Relaxed structures from a DFT study of gaseous Co(SiH3); name: (silyl)cobalt

They can include metastable forms and fragments. An ion may have rearranged or come apart. Learned potentials proposed many of the starting structures.

The neutral form of Co(SiH3) (1 Co, 3 H and 1 Si atoms, triplet), relaxed in ωB97X-D3(BJ):
5
pbc="F F F"
Co 0.766 -1.266 1.635
Si -0.045 0.074 -0.096
H 0.032 1.526 0.234
H 0.72 -0.118 -1.361
H -1.472 -0.216 -0.412

The cation of Co(SiH3) (1 Co, 3 H and 1 Si atoms, charge +1, quartet), relaxed in ωB97X-D3(BJ):
5
pbc="F F F"
Co 0.737 -1.26 1.601
Si -0.1 0.171 -0.217
H 0.071 1.531 0.329
H 0.79 -0.169 -1.343
H -1.499 -0.272 -0.369

The anion of Co(SiH3) (1 Co, 3 H and 1 Si atoms, charge -1, quartet), relaxed in ωB97X-D3(BJ):
5
pbc="F F F"
Co 0.814 -1.406 1.784
Si -0.028 0.048 -0.061
H 0.004 1.546 0.167
H 0.679 -0.048 -1.398
H -1.469 -0.14 -0.491
